Relaxed structures: P63/mmc Er(10-10) on C2/m CoGe(001)

2 cells of Er(10-10) on 2 of CoGe(001), with [1-210] along [010]; the film is strained by +4.7% and +3.8% in the plane and −3.0% along its normal. The learned potential PET-MAD placed the film on the substrate, for up to three pairs of terminations. DFT then relaxed up to 6 Å on each side of the interface, with the rest of the substrate held and the rest of the film rigid, and the same atoms of each slab alone.

The strained slab of P63/mmc Er(10-10) alone (Er16), relaxed in r2SCAN+rVV10:
16
Lattice="3.704 0 0 0 11.5548 0 0 0 24" pbc="T T F"
Er 0.002 3.766 7.159
Er 0.002 9.543 7.159
Er 1.854 0.878 8.136
Er 1.854 6.655 8.136
Er 1.855 3.767 10.034
Er 1.855 9.544 10.034
Er 0.002 0.879 11.038
Er 0.002 6.656 11.038
Er 0.005 3.768 13.095
Er 0.005 9.546 13.095
Er 1.855 0.882 14.088
Er 1.855 6.659 14.088
Er 1.851 3.765 16.086
Er 1.851 9.543 16.086
Er 3.7 0.88 17.082
Er 3.7 6.658 17.082

The interface (Co24Er16Ge24), relaxed in r2SCAN+rVV10:
64
Lattice="3.704 0 0 0 11.5548 0 0 0 38.4" pbc="T T F"
Co 3.704 2.256 6.621
Co 1.852 8.033 6.621
Ge 1.852 1.128 7.33
Ge 0 6.905 7.33
Co 1.851 5.398 7.52
Co 3.703 11.175 7.52
Ge 3.701 3.993 8.093
Ge 1.849 9.771 8.093
Co 3.703 1.645 8.89
Co 1.851 7.422 8.89
Ge 1.852 5.129 9.826
Ge 0 10.907 9.826
Ge 1.851 2.174 10.233
Ge 3.703 7.951 10.233
Co 0.002 3.626 10.506
Co 1.854 9.403 10.506
Co 3.702 1.212 11.317
Co 1.85 6.99 11.317
Co 1.852 4.579 12.16
Co 0 10.357 12.16
Ge 1.852 0.228 12.373
Ge 0 6.005 12.373
Ge 0 3.079 12.853
Ge 1.852 8.856 12.853
Co 0 0.808 13.722
Co 1.852 6.586 13.722
Ge 1.852 4.315 14.59
Ge 0 10.093 14.59
Ge 1.852 1.386 15.053
Ge 0 7.097 15.086
Co 1.852 8.565 15.223
Co 0 2.84 15.282
Co 0 0.448 16.115
Co 1.852 6.171 16.194
Co 0 9.611 16.865
Co 1.852 3.82 17.016
Ge 1.852 11.069 17.183
Ge 0 5.276 17.363
Ge 1.852 8.084 17.513
Ge 0.001 2.289 17.612
Co 0.001 0.022 18.537
Co 1.852 5.776 18.785
Ge 0 9.339 19.155
Ge 1.853 3.446 19.421
Ge 1.853 0.442 19.88
Ge 0 6.684 19.947
Co 1.852 8.135 19.869
Co 0.001 2.035 20.027
Er 0.002 4.423 21.522
Er 0.001 10.568 21.605
Er 1.854 1.85 22.335
Er 1.854 7.377 22.254
Er 1.855 4.565 24.528
Er 1.854 10.289 24.538
Er 0.002 1.602 25.38
Er 0.002 7.444 25.354
Er 0.003 4.529 27.459
Er 0.003 10.306 27.459
Er 1.852 1.642 28.453
Er 1.852 7.42 28.453
Er 1.848 4.526 30.451
Er 1.848 10.303 30.451
Er 3.698 1.641 31.447
Er 3.698 7.418 31.447

The interface (Co24Er16Ge24), relaxed in r2SCAN+rVV10:
64
Lattice="3.704 0 0 0 11.5548 0 0 0 38.4" pbc="T T F"
Co 3.702 2.193 6.648
Co 1.85 7.97 6.648
Ge 3.703 0.071 7.489
Ge 1.851 5.848 7.489
Ge 1.85 3.096 7.655
Ge 3.702 8.873 7.655
Co 0.001 4.479 8.236
Co 1.853 10.257 8.236
Co 3.7 2.07 8.945
Co 1.848 7.847 8.945
Co 1.852 5.414 9.858
Co 0 11.191 9.858
Ge 1.851 1.091 9.978
Ge 3.703 6.869 9.978
Ge 3.701 3.898 10.516
Ge 1.849 9.675 10.516
Co 0 1.634 11.371
Co 1.852 7.412 11.371
Ge 1.852 5.124 12.247
Ge 0 10.901 12.247
Ge 1.852 2.197 12.727
Ge 0 7.974 12.727
Co 0 3.623 12.94
Co 1.852 9.4 12.94
Co 0 1.212 13.775
Co 1.852 6.99 13.775
Co 1.852 4.579 14.61
Co 0 10.357 14.61
Ge 1.852 0.228 14.823
Ge 0 6.005 14.823
Ge 0 3.093 15.278
Ge 1.852 8.823 15.281
Co 0 0.8 16.164
Co 1.852 6.569 16.23
Ge 0 10.051 16.953
Ge 1.853 4.361 17.13
Ge 1.852 1.436 17.45
Co 0 2.854 17.643
Ge 0.001 7.094 17.622
Co 1.852 8.635 17.745
Co 0.001 0.434 18.603
Co 1.853 6.216 18.758
Ge 1.852 10.717 18.959
Co 1.853 3.734 19.476
Co 0.001 9.574 19.475
Ge 0.001 2.331 19.902
Ge 0.001 5.15 19.882
Ge 1.853 8.18 20.089
Er 1.854 0.645 21.329
Er 1.853 6.075 21.856
Er 0.002 9.142 22.192
Er 0.002 3.393 22.48
Er 0.003 0.446 24.414
Er 0.003 6.247 24.673
Er 1.854 3.32 25.411
Er 1.854 9.152 25.365
Er 1.855 0.46 27.493
Er 1.855 6.237 27.493
Er 0 3.35 28.487
Er 0 9.128 28.487
Er 3.7 0.457 30.485
Er 3.7 6.234 30.485
Er 1.846 3.349 31.481
Er 1.846 9.126 31.481
